Relaxed surfaces of ZnV2O6 (Pbcn)

Miller indices refer to the conventional cell with roughly a = 13.5 Å, b = 5.6 Å, c = 4.8 Å. A slab's termination, or an adsorbate's site, needn't be the most stable one. Unless it was free, the lattice is the bulk crystal's, which may come from another functional.

A (010) slab with F added as an adsorbate (1 F, 96 O, 32 V and 16 Zn atoms, net moment 1 μB), relaxed in r2SCAN with the first 90 atoms held:
145
Lattice="9.5559 0 0 0 13.5147 0 0 0 24.6175" pbc="T T F"
O 0.734 4.769 5.265
O 5.512 4.769 5.265
O 1.655 8.746 5.265
O 6.433 8.746 5.265
O 4.504 1.122 6.118
O 9.282 1.122 6.118
O 2.955 3.33 6.131
O 7.733 3.33 6.131
O 4.212 10.185 6.131
O 8.99 10.185 6.131
O 2.662 12.392 6.118
O 7.44 12.392 6.118
V 1.532 4.331 6.555
V 6.31 4.331 6.555
V 0.857 9.184 6.555
V 5.635 9.184 6.555
Zn 1.194 0 6.78
Zn 5.972 0 6.78
V 3.759 2.142 7.165
V 8.536 2.142 7.165
V 3.408 11.372 7.165
V 8.186 11.372 7.165
O 2.055 5.75 7.418
O 6.833 5.75 7.418
Zn 3.583 6.757 7.447
Zn 8.361 6.757 7.447
O 0.334 7.765 7.418
O 5.112 7.765 7.418
O 0.481 3.307 7.559
O 5.259 3.307 7.559
O 1.908 10.208 7.559
O 6.686 10.208 7.559
O 2.268 1.329 7.707
O 7.045 1.329 7.707
O 0.121 12.186 7.707
O 4.899 12.186 7.707
O 4.605 1.306 8.808
O 9.382 1.306 8.808
O 2.562 12.209 8.808
O 7.34 12.209 8.808
O 2.858 3.363 9.018
O 7.636 3.363 9.018
O 4.377 5.584 8.982
O 9.155 5.584 8.982
O 2.79 7.931 8.982
O 7.568 7.931 8.982
O 4.309 10.152 9.018
O 9.087 10.152 9.018
Zn 1.194 6.757 9.206
Zn 5.972 6.757 9.206
V 1.262 2.214 9.303
V 6.04 2.214 9.303
V 1.127 11.3 9.303
V 5.904 11.3 9.303
Zn 3.583 0 9.976
Zn 8.361 0 9.976
V 3.6 4.551 10.056
V 8.378 4.551 10.056
V 3.566 8.964 10.056
V 8.344 8.964 10.056
O 0.498 3.41 10.334
O 5.276 3.41 10.334
O 1.891 10.105 10.334
O 6.669 10.105 10.334
O 1.965 1.134 10.361
O 6.742 1.134 10.361
O 0.424 12.38 10.361
O 5.202 12.38 10.361
O 2.164 5.442 10.471
O 6.942 5.442 10.471
O 0.225 8.073 10.471
O 5.003 8.073 10.471
O 4.553 5.442 11.647
O 9.331 5.442 11.647
O 2.614 8.073 11.647
O 7.392 8.073 11.647
O 4.353 1.134 11.757
O 9.131 1.134 11.757
O 2.887 3.41 11.783
O 7.665 3.41 11.783
O 4.28 10.105 11.783
O 9.058 10.105 11.783
O 2.813 12.38 11.757
O 7.591 12.38 11.757
Zn 1.194 0 12.142
Zn 5.972 0 12.142
V 1.211 4.551 12.062
V 5.989 4.551 12.062
V 1.177 8.964 12.062
V 5.955 8.964 12.062
V 3.668 2.211 12.811
V 8.413 2.212 12.803
Zn 3.63 6.828 12.818
V 3.518 11.296 12.813
V 8.277 11.285 12.813
Zn 8.319 6.817 12.927
O 0.482 3.349 13.113
O 5.239 3.341 13.088
O 2.073 5.557 13.094
O 5.228 7.924 13.098
O 1.925 10.16 13.092
O 6.705 10.167 13.122
O 6.713 5.557 13.185
O 0.443 7.928 13.154
O 6.972 1.322 13.29
O 2.202 1.353 13.346
O 0.168 12.202 13.313
O 4.941 12.232 13.31
O 9.393 1.308 14.427
O 4.583 1.37 14.423
O 2.485 12.191 14.422
O 7.275 12.213 14.415
O 7.687 3.341 14.47
O 9.263 5.696 14.516
O 4.293 10.235 14.537
O 9.039 10.189 14.534
O 2.9 7.713 14.557
O 2.827 3.367 14.738
Zn 1.372 6.601 14.716
O 7.434 7.697 14.72
V 1.299 2.122 14.949
V 6.075 2.238 14.896
V 0.991 11.359 14.933
V 5.795 11.388 14.95
O 4.661 5.566 15.277
Zn 6.457 6.169 15.273
Zn 3.559 13.512 15.337
Zn 8.29 0.013 15.394
V 8.688 4.379 15.438
V 3.265 9.148 15.487
V 7.978 9.149 15.521
O 5.371 3.492 15.824
O 1.799 10.104 15.897
O 2.038 1.112 15.999
O 6.852 1.242 15.972
O 0.439 3.335 16.012
V 3.459 4.404 15.966
O 6.58 10.186 15.968
O 0.23 12.362 15.993
O 5.041 12.411 15.997
O 2.273 5.529 16.155
O 7.623 5.086 16.485
O 4.02 8.732 16.809
O 8.751 8.733 16.833
F 3.444 3.648 17.521

A (010) slab with F added as an adsorbate (1 F, 96 O, 32 V and 16 Zn atoms, net moment 1 μB), relaxed in r2SCAN with the first 90 atoms held:
145
Lattice="9.5559 0 0 0 13.5147 0 0 0 24.6175" pbc="T T F"
O 0.734 4.769 5.265
O 5.512 4.769 5.265
O 1.655 8.746 5.265
O 6.433 8.746 5.265
O 4.504 1.122 6.118
O 9.282 1.122 6.118
O 2.955 3.33 6.131
O 7.733 3.33 6.131
O 4.212 10.185 6.131
O 8.99 10.185 6.131
O 2.662 12.392 6.118
O 7.44 12.392 6.118
V 1.532 4.331 6.555
V 6.31 4.331 6.555
V 0.857 9.184 6.555
V 5.635 9.184 6.555
Zn 1.194 0 6.78
Zn 5.972 0 6.78
V 3.759 2.142 7.165
V 8.536 2.142 7.165
V 3.408 11.372 7.165
V 8.186 11.372 7.165
O 2.055 5.75 7.418
O 6.833 5.75 7.418
Zn 3.583 6.757 7.447
Zn 8.361 6.757 7.447
O 0.334 7.765 7.418
O 5.112 7.765 7.418
O 0.481 3.307 7.559
O 5.259 3.307 7.559
O 1.908 10.208 7.559
O 6.686 10.208 7.559
O 2.268 1.329 7.707
O 7.045 1.329 7.707
O 0.121 12.186 7.707
O 4.899 12.186 7.707
O 4.605 1.306 8.808
O 9.382 1.306 8.808
O 2.562 12.209 8.808
O 7.34 12.209 8.808
O 2.858 3.363 9.018
O 7.636 3.363 9.018
O 4.377 5.584 8.982
O 9.155 5.584 8.982
O 2.79 7.931 8.982
O 7.568 7.931 8.982
O 4.309 10.152 9.018
O 9.087 10.152 9.018
Zn 1.194 6.757 9.206
Zn 5.972 6.757 9.206
V 1.262 2.214 9.303
V 6.04 2.214 9.303
V 1.127 11.3 9.303
V 5.904 11.3 9.303
Zn 3.583 0 9.976
Zn 8.361 0 9.976
V 3.6 4.551 10.056
V 8.378 4.551 10.056
V 3.566 8.964 10.056
V 8.344 8.964 10.056
O 0.498 3.41 10.334
O 5.276 3.41 10.334
O 1.891 10.105 10.334
O 6.669 10.105 10.334
O 1.965 1.134 10.361
O 6.742 1.134 10.361
O 0.424 12.38 10.361
O 5.202 12.38 10.361
O 2.164 5.442 10.471
O 6.942 5.442 10.471
O 0.225 8.073 10.471
O 5.003 8.073 10.471
O 4.553 5.442 11.647
O 9.331 5.442 11.647
O 2.614 8.073 11.647
O 7.392 8.073 11.647
O 4.353 1.134 11.757
O 9.131 1.134 11.757
O 2.887 3.41 11.783
O 7.665 3.41 11.783
O 4.28 10.105 11.783
O 9.058 10.105 11.783
O 2.813 12.38 11.757
O 7.591 12.38 11.757
Zn 1.194 0 12.142
Zn 5.972 0 12.142
V 1.211 4.551 12.062
V 5.989 4.551 12.062
V 1.177 8.964 12.062
V 5.955 8.964 12.062
V 3.669 2.23 12.814
V 8.427 2.217 12.809
Zn 3.646 6.69 12.832
V 3.494 11.291 12.821
V 8.296 11.305 12.817
Zn 8.312 6.765 12.888
O 5.236 3.344 13.119
O 0.46 3.364 13.095
O 6.755 5.561 13.099
O 0.382 7.94 13.141
O 6.705 10.142 13.104
O 1.888 10.19 13.084
O 1.938 5.583 13.184
O 5.277 7.91 13.161
O 2.212 1.316 13.319
O 6.999 1.3 13.307
O 0.153 12.208 13.329
O 4.956 12.196 13.309
O 2.902 7.921 14.218
O 4.657 1.299 14.421
O 9.437 1.34 14.428
O 2.513 12.208 14.386
O 7.279 12.16 14.43
O 2.889 3.308 14.546
O 7.66 3.31 14.554
O 4.225 10.209 14.578
O 9.095 10.164 14.612
O 4.493 5.744 14.683
O 9.125 5.887 14.7
Zn 1.246 6.856 14.718
V 1.382 2.15 14.92
V 6.147 2.112 14.946
O 7.474 7.658 14.853
V 5.747 11.377 14.914
V 1.076 11.322 14.99
Zn 5.623 7.212 15.092
Zn 3.557 0.001 15.348
Zn 8.401 13.473 15.335
V 3.968 4.333 15.535
V 8.678 4.361 15.532
V 3.258 8.958 15.485
V 8.021 9.197 15.621
O 0.574 3.428 15.907
O 6.56 10.133 15.936
O 6.922 1.1 15.981
O 2.1 1.152 16.006
O 5.38 3.309 15.98
O 1.961 10.215 15.977
O 0.308 12.351 16.021
O 5.039 12.381 15.996
F 1.798 7.713 16.333
O 4.503 8.278 16.339
O 3.207 4.77 16.846
O 7.907 4.745 16.856
O 8.72 8.868 16.994

A (010) slab with F added as an adsorbate (1 F, 96 O, 32 V and 16 Zn atoms, net moment 1 μB), relaxed in r2SCAN with the first 90 atoms held:
145
Lattice="9.5559 0 0 0 13.5147 0 0 0 24.6175" pbc="T T F"
O 0.734 4.769 5.265
O 5.512 4.769 5.265
O 1.655 8.746 5.265
O 6.433 8.746 5.265
O 4.504 1.122 6.118
O 9.282 1.122 6.118
O 2.955 3.33 6.131
O 7.733 3.33 6.131
O 4.212 10.185 6.131
O 8.99 10.185 6.131
O 2.662 12.392 6.118
O 7.44 12.392 6.118
V 1.532 4.331 6.555
V 6.31 4.331 6.555
V 0.857 9.184 6.555
V 5.635 9.184 6.555
Zn 1.194 0 6.78
Zn 5.972 0 6.78
V 3.759 2.142 7.165
V 8.536 2.142 7.165
V 3.408 11.372 7.165
V 8.186 11.372 7.165
O 2.055 5.75 7.418
O 6.833 5.75 7.418
Zn 3.583 6.757 7.447
Zn 8.361 6.757 7.447
O 0.334 7.765 7.418
O 5.112 7.765 7.418
O 0.481 3.307 7.559
O 5.259 3.307 7.559
O 1.908 10.208 7.559
O 6.686 10.208 7.559
O 2.268 1.329 7.707
O 7.045 1.329 7.707
O 0.121 12.186 7.707
O 4.899 12.186 7.707
O 4.605 1.306 8.808
O 9.382 1.306 8.808
O 2.562 12.209 8.808
O 7.34 12.209 8.808
O 2.858 3.363 9.018
O 7.636 3.363 9.018
O 4.377 5.584 8.982
O 9.155 5.584 8.982
O 2.79 7.931 8.982
O 7.568 7.931 8.982
O 4.309 10.152 9.018
O 9.087 10.152 9.018
Zn 1.194 6.757 9.206
Zn 5.972 6.757 9.206
V 1.262 2.214 9.303
V 6.04 2.214 9.303
V 1.127 11.3 9.303
V 5.904 11.3 9.303
Zn 3.583 0 9.976
Zn 8.361 0 9.976
V 3.6 4.551 10.056
V 8.378 4.551 10.056
V 3.566 8.964 10.056
V 8.344 8.964 10.056
O 0.498 3.41 10.334
O 5.276 3.41 10.334
O 1.891 10.105 10.334
O 6.669 10.105 10.334
O 1.965 1.134 10.361
O 6.742 1.134 10.361
O 0.424 12.38 10.361
O 5.202 12.38 10.361
O 2.164 5.442 10.471
O 6.942 5.442 10.471
O 0.225 8.073 10.471
O 5.003 8.073 10.471
O 4.553 5.442 11.647
O 9.331 5.442 11.647
O 2.614 8.073 11.647
O 7.392 8.073 11.647
O 4.353 1.134 11.757
O 9.131 1.134 11.757
O 2.887 3.41 11.783
O 7.665 3.41 11.783
O 4.28 10.105 11.783
O 9.058 10.105 11.783
O 2.813 12.38 11.757
O 7.591 12.38 11.757
Zn 1.194 0 12.142
Zn 5.972 0 12.142
V 1.211 4.551 12.062
V 5.989 4.551 12.062
V 1.177 8.964 12.062
V 5.955 8.964 12.062
V 3.647 2.21 12.819
V 8.425 2.208 12.818
Zn 3.635 6.724 12.801
V 3.493 11.293 12.822
V 8.293 11.302 12.819
Zn 8.357 6.762 12.941
O 0.474 3.363 13.091
O 5.244 3.371 13.099
O 1.999 5.59 13.145
O 6.741 5.589 13.141
O 5.221 7.908 13.134
O 6.693 10.15 13.109
O 1.896 10.164 13.089
O 0.409 7.939 13.151
O 2.212 1.312 13.31
O 6.99 1.297 13.305
O 0.154 12.219 13.317
O 4.941 12.192 13.308
O 2.942 7.862 14.328
O 4.651 1.328 14.406
O 9.428 1.345 14.404
O 2.487 12.214 14.386
O 7.27 12.186 14.422
O 7.638 3.304 14.544
O 2.866 3.315 14.565
O 9.243 5.733 14.604
Zn 1.262 6.782 14.637
O 4.177 10.205 14.587
O 9.086 10.219 14.609
Zn 5.964 6.763 14.732
O 7.51 7.75 14.745
O 4.435 5.759 14.808
V 5.769 11.38 14.929
V 6.145 2.139 14.952
V 1.36 2.17 14.959
V 1.009 11.399 14.993
Zn 3.557 0.011 15.335
Zn 8.354 0.012 15.327
V 8.687 4.368 15.513
V 3.919 4.308 15.611
V 3.18 9.142 15.631
V 7.993 9.2 15.593
O 2.101 1.146 16.005
O 6.887 1.116 15.998
O 5.353 3.307 16.002
O 0.544 3.355 15.979
O 6.53 10.168 15.951
O 0.265 12.44 16.018
O 5.02 12.388 15.985
O 1.878 10.318 16.059
F 1.75 7.724 16.21
O 7.864 4.873 16.765
O 4.153 8.742 16.797
O 3.134 4.679 16.925
O 8.681 8.832 16.958

A (010) slab (96 O, 32 V and 16 Zn atoms), relaxed in r2SCAN with the first 90 atoms held:
144
Lattice="9.5559 0 0 0 13.5147 0 0 0 24.6175" pbc="T T F"
O 0.734 4.769 5.265
O 5.512 4.769 5.265
O 1.655 8.746 5.265
O 6.433 8.746 5.265
O 4.504 1.122 6.118
O 9.282 1.122 6.118
O 2.955 3.33 6.131
O 7.733 3.33 6.131
O 4.212 10.185 6.131
O 8.99 10.185 6.131
O 2.662 12.392 6.118
O 7.44 12.392 6.118
V 1.532 4.331 6.555
V 6.31 4.331 6.555
V 0.857 9.184 6.555
V 5.635 9.184 6.555
Zn 1.194 0 6.78
Zn 5.972 0 6.78
V 3.759 2.142 7.165
V 8.536 2.142 7.165
V 3.408 11.372 7.165
V 8.186 11.372 7.165
O 2.055 5.75 7.418
O 6.833 5.75 7.418
Zn 3.583 6.757 7.447
Zn 8.361 6.757 7.447
O 0.334 7.765 7.418
O 5.112 7.765 7.418
O 0.481 3.307 7.559
O 5.259 3.307 7.559
O 1.908 10.208 7.559
O 6.686 10.208 7.559
O 2.268 1.329 7.707
O 7.045 1.329 7.707
O 0.121 12.186 7.707
O 4.899 12.186 7.707
O 4.605 1.306 8.808
O 9.382 1.306 8.808
O 2.562 12.209 8.808
O 7.34 12.209 8.808
O 2.858 3.363 9.018
O 7.636 3.363 9.018
O 4.377 5.584 8.982
O 9.155 5.584 8.982
O 2.79 7.931 8.982
O 7.568 7.931 8.982
O 4.309 10.152 9.018
O 9.087 10.152 9.018
Zn 1.194 6.757 9.206
Zn 5.972 6.757 9.206
V 1.262 2.214 9.303
V 6.04 2.214 9.303
V 1.127 11.3 9.303
V 5.904 11.3 9.303
Zn 3.583 0 9.976
Zn 8.361 0 9.976
V 3.6 4.551 10.056
V 8.378 4.551 10.056
V 3.566 8.964 10.056
V 8.344 8.964 10.056
O 0.498 3.41 10.334
O 5.276 3.41 10.334
O 1.891 10.105 10.334
O 6.669 10.105 10.334
O 1.965 1.134 10.361
O 6.742 1.134 10.361
O 0.424 12.38 10.361
O 5.202 12.38 10.361
O 2.164 5.442 10.471
O 6.942 5.442 10.471
O 0.225 8.073 10.471
O 5.003 8.073 10.471
O 4.553 5.442 11.647
O 9.331 5.442 11.647
O 2.614 8.073 11.647
O 7.392 8.073 11.647
O 4.353 1.134 11.757
O 9.131 1.134 11.757
O 2.887 3.41 11.783
O 7.665 3.41 11.783
O 4.28 10.105 11.783
O 9.058 10.105 11.783
O 2.813 12.38 11.757
O 7.591 12.38 11.757
Zn 1.194 0 12.142
Zn 5.972 0 12.142
V 1.211 4.551 12.062
V 5.989 4.551 12.062
V 1.177 8.964 12.062
V 5.955 8.964 12.062
V 3.639 2.219 12.8
V 8.418 2.219 12.8
V 3.5 11.281 12.81
V 8.278 11.28 12.81
Zn 3.605 6.834 12.926
Zn 8.38 6.834 12.927
O 0.466 3.345 13.118
O 5.242 3.345 13.119
O 2.034 5.549 13.127
O 6.811 5.548 13.127
O 0.423 7.954 13.109
O 5.202 7.955 13.11
O 1.928 10.169 13.119
O 6.706 10.169 13.119
O 2.195 1.322 13.323
O 6.973 1.321 13.323
O 0.154 12.216 13.324
O 4.933 12.214 13.324
O 4.625 1.324 14.444
O 9.405 1.326 14.444
O 2.482 12.201 14.425
O 7.261 12.199 14.425
O 2.871 3.338 14.499
O 7.648 3.338 14.501
O 4.269 10.2 14.546
O 9.047 10.2 14.547
O 9.381 5.698 14.646
O 4.602 5.698 14.653
O 2.706 7.697 14.668
O 7.483 7.698 14.67
V 1.307 2.167 14.925
V 6.081 2.165 14.926
V 0.999 11.364 14.946
V 5.777 11.363 14.946
Zn 1.617 6.211 15.095
Zn 6.392 6.216 15.103
Zn 3.554 13.485 15.356
Zn 8.332 13.487 15.351
V 3.866 4.396 15.466
V 8.645 4.397 15.464
V 3.216 9.138 15.512
V 7.994 9.138 15.513
O 1.796 10.149 15.947
O 6.573 10.148 15.947
O 2.094 1.193 15.977
O 6.869 1.189 15.976
O 0.442 3.37 16.005
O 5.217 3.368 16.007
O 0.251 12.377 16.013
O 5.029 12.377 16.013
O 2.729 5.129 16.423
O 7.511 5.132 16.425
O 3.966 8.717 16.835
O 8.742 8.716 16.838

A (010) slab with F added as an adsorbate (1 F, 96 O, 32 V and 16 Zn atoms, net moment 1 μB), relaxed in HSE06+D4 with the first 90 atoms held:
145
Lattice="9.5559 0 0 0 13.5147 0 0 0 24.6175" pbc="T T F"
O 0.734 4.769 5.265
O 5.512 4.769 5.265
O 1.655 8.746 5.265
O 6.433 8.746 5.265
O 4.504 1.122 6.118
O 9.282 1.122 6.118
O 2.955 3.33 6.131
O 7.733 3.33 6.131
O 4.212 10.185 6.131
O 8.99 10.185 6.131
O 2.662 12.392 6.118
O 7.44 12.392 6.118
V 1.532 4.331 6.555
V 6.31 4.331 6.555
V 0.857 9.184 6.555
V 5.635 9.184 6.555
Zn 1.194 0 6.78
Zn 5.972 0 6.78
V 3.759 2.142 7.165
V 8.536 2.142 7.165
V 3.408 11.372 7.165
V 8.186 11.372 7.165
O 2.055 5.75 7.418
O 6.833 5.75 7.418
Zn 3.583 6.757 7.447
Zn 8.361 6.757 7.447
O 0.334 7.765 7.418
O 5.112 7.765 7.418
O 0.481 3.307 7.559
O 5.259 3.307 7.559
O 1.908 10.208 7.559
O 6.686 10.208 7.559
O 2.268 1.329 7.707
O 7.045 1.329 7.707
O 0.121 12.186 7.707
O 4.899 12.186 7.707
O 4.605 1.306 8.808
O 9.382 1.306 8.808
O 2.562 12.209 8.808
O 7.34 12.209 8.808
O 2.858 3.363 9.018
O 7.636 3.363 9.018
O 4.377 5.584 8.982
O 9.155 5.584 8.982
O 2.79 7.931 8.982
O 7.568 7.931 8.982
O 4.309 10.152 9.018
O 9.087 10.152 9.018
Zn 1.194 6.757 9.206
Zn 5.972 6.757 9.206
V 1.262 2.214 9.303
V 6.04 2.214 9.303
V 1.127 11.3 9.303
V 5.904 11.3 9.303
Zn 3.583 0 9.976
Zn 8.361 0 9.976
V 3.6 4.551 10.056
V 8.378 4.551 10.056
V 3.566 8.964 10.056
V 8.344 8.964 10.056
O 0.498 3.41 10.334
O 5.276 3.41 10.334
O 1.891 10.105 10.334
O 6.669 10.105 10.334
O 1.965 1.134 10.361
O 6.742 1.134 10.361
O 0.424 12.38 10.361
O 5.202 12.38 10.361
O 2.164 5.442 10.471
O 6.942 5.442 10.471
O 0.225 8.073 10.471
O 5.003 8.073 10.471
O 4.553 5.442 11.647
O 9.331 5.442 11.647
O 2.614 8.073 11.647
O 7.392 8.073 11.647
O 4.353 1.134 11.757
O 9.131 1.134 11.757
O 2.887 3.41 11.783
O 7.665 3.41 11.783
O 4.28 10.105 11.783
O 9.058 10.105 11.783
O 2.813 12.38 11.757
O 7.591 12.38 11.757
Zn 1.194 0 12.142
Zn 5.972 0 12.142
V 1.211 4.551 12.062
V 5.989 4.551 12.062
V 1.177 8.964 12.062
V 5.955 8.964 12.062
V 3.683 2.215 12.778
V 8.41 2.211 12.773
Zn 3.626 6.835 12.788
V 3.511 11.291 12.781
V 8.273 11.283 12.782
Zn 8.334 6.813 12.896
O 5.238 3.342 13.054
O 0.485 3.354 13.078
O 2.056 5.535 13.085
O 5.242 7.946 13.088
O 0.459 7.951 13.133
O 1.925 10.16 13.057
O 6.703 10.167 13.086
O 6.696 5.533 13.172
O 6.993 1.336 13.267
O 2.227 1.377 13.331
O 0.144 12.188 13.293
O 4.915 12.22 13.29
O 9.41 1.313 14.392
O 4.598 1.393 14.382
O 7.699 3.336 14.442
O 2.464 12.183 14.382
O 7.253 12.198 14.375
O 9.277 5.685 14.519
O 2.895 7.707 14.54
O 4.276 10.235 14.501
O 9.026 10.193 14.504
O 2.832 3.375 14.745
Zn 1.403 6.555 14.749
O 7.457 7.7 14.696
V 1.303 2.108 14.908
V 6.083 2.254 14.872
V 0.983 11.355 14.892
V 5.786 11.376 14.905
Zn 3.577 13.505 15.242
Zn 8.277 0.01 15.32
O 4.705 5.537 15.321
Zn 6.51 6.178 15.295
V 8.706 4.356 15.403
V 3.248 9.154 15.437
V 7.974 9.158 15.476
O 5.378 3.489 15.779
O 1.784 10.098 15.832
O 2.016 1.117 15.949
O 6.837 1.262 15.928
O 6.563 10.172 15.9
O 0.244 12.34 15.945
O 5.059 12.384 15.948
O 0.45 3.329 15.96
V 3.485 4.344 15.975
O 2.36 5.497 16.181
O 7.672 5.039 16.469
O 3.981 8.758 16.756
O 8.723 8.765 16.787
F 3.452 3.548 17.5

A (010) slab with H added as an adsorbate (1 H, 96 O, 32 V and 16 Zn atoms, net moment 1 μB), relaxed in r2SCAN with the first 48 atoms held:
145
Lattice="9.5559 0 0 0 13.5147 0 0 0 24.6175" pbc="T T F"
O 0.732 4.765 5.262
O 5.507 4.768 5.264
O 1.659 8.732 5.273
O 6.431 8.737 5.265
O 4.502 1.116 6.111
O 9.281 1.119 6.113
O 2.952 3.324 6.123
O 7.73 3.325 6.124
O 4.212 10.181 6.127
O 8.993 10.182 6.127
O 2.661 12.385 6.118
O 7.441 12.386 6.114
V 1.531 4.327 6.551
V 6.308 4.326 6.552
V 0.857 9.177 6.558
V 5.634 9.179 6.554
Zn 1.192 13.51 6.777
Zn 5.973 13.51 6.776
V 3.755 2.135 7.158
V 8.534 2.138 7.16
V 3.409 11.367 7.164
V 8.186 11.366 7.162
O 2.054 5.747 7.413
O 6.83 5.743 7.416
Zn 3.582 6.754 7.437
O 0.33 7.761 7.423
O 5.111 7.761 7.421
Zn 8.36 6.748 7.45
O 0.477 3.305 7.556
O 5.255 3.301 7.554
O 1.908 10.203 7.559
O 6.688 10.202 7.555
O 2.266 1.324 7.701
O 7.044 1.324 7.702
O 0.121 12.183 7.707
O 4.899 12.183 7.704
O 4.603 1.299 8.8
O 9.381 1.304 8.802
O 2.559 12.209 8.805
O 7.336 12.207 8.802
O 2.852 3.361 9.011
O 7.632 3.362 9.009
O 4.373 5.58 8.974
O 9.154 5.579 8.985
O 2.788 7.93 8.977
O 7.566 7.929 8.979
O 4.306 10.153 9.011
O 9.083 10.152 9.013
Zn 1.193 6.76 9.205
Zn 5.968 6.754 9.208
V 1.26 2.214 9.297
V 6.036 2.209 9.294
V 1.126 11.296 9.302
V 5.904 11.299 9.296
V 3.597 4.55 10.049
Zn 3.581 13.511 9.971
Zn 8.362 13.509 9.969
V 8.371 4.544 10.053
V 3.568 8.971 10.051
V 8.323 8.972 10.055
O 0.494 3.409 10.335
O 5.272 3.403 10.325
O 1.89 10.104 10.336
O 6.672 10.101 10.323
O 1.961 1.136 10.353
O 6.742 1.131 10.352
O 0.422 12.376 10.36
O 5.204 12.375 10.355
O 2.16 5.438 10.469
O 6.936 5.436 10.467
O 0.221 8.077 10.483
O 4.993 8.061 10.462
O 4.546 5.425 11.639
O 7.375 8.069 11.631
O 4.354 1.128 11.745
O 9.133 1.126 11.745
O 9.32 5.439 11.657
O 2.593 8.065 11.653
O 2.823 12.38 11.719
O 7.586 12.367 11.744
O 2.882 3.391 11.779
O 7.659 3.398 11.773
O 4.268 10.068 11.782
O 9.048 10.087 11.789
V 1.149 8.926 12.047
Zn 5.979 -0.001 12.122
V 1.194 4.536 12.053
V 5.986 4.529 12.057
V 5.922 8.951 12.071
Zn 1.189 13.494 12.136
V 3.65 2.205 12.806
V 8.43 2.204 12.804
V 3.525 11.335 12.811
V 8.281 11.295 12.815
Zn 3.583 6.723 12.894
Zn 8.324 6.767 12.912
O 0.463 3.347 13.097
O 5.239 3.348 13.092
O 1.991 5.551 13.129
O 6.76 5.555 13.135
O 0.395 7.908 13.14
O 5.177 7.888 13.137
O 6.674 10.131 13.095
O 1.884 10.16 13.138
O 2.218 1.278 13.305
O 7.002 1.288 13.298
O 0.164 12.187 13.295
O 4.976 12.188 13.275
O 4.68 1.302 14.394
O 9.442 1.302 14.395
O 7.292 12.148 14.395
O 2.599 12.156 14.358
O 2.876 3.254 14.568
O 7.656 3.279 14.556
O 2.751 7.706 14.642
O 4.342 10.148 14.553
O 9.012 10.16 14.576
O 4.449 5.689 14.728
O 9.229 5.72 14.721
Zn 1.205 6.716 14.661
Zn 5.958 6.718 14.689
O 7.485 7.722 14.688
V 1.132 11.136 14.773
V 1.373 2.091 14.944
V 6.173 2.097 14.953
V 5.812 11.321 14.954
Zn 8.398 13.434 15.319
Zn 3.613 13.492 15.296
V 3.315 9.092 15.533
V 3.935 4.269 15.583
V 8.713 4.294 15.567
V 8.013 9.13 15.582
O 2.094 1.034 16
O 6.927 1.068 15.982
O 0.579 3.28 15.981
O 5.362 3.272 16.001
O 1.865 10.058 15.954
O 6.61 10.171 16.016
O 0.309 12.37 16.024
O 5.059 12.355 15.983
H 0.945 12.944 16.472
O 4.127 8.609 16.801
O 3.141 4.697 16.879
O 7.92 4.714 16.866
O 8.84 8.678 16.852
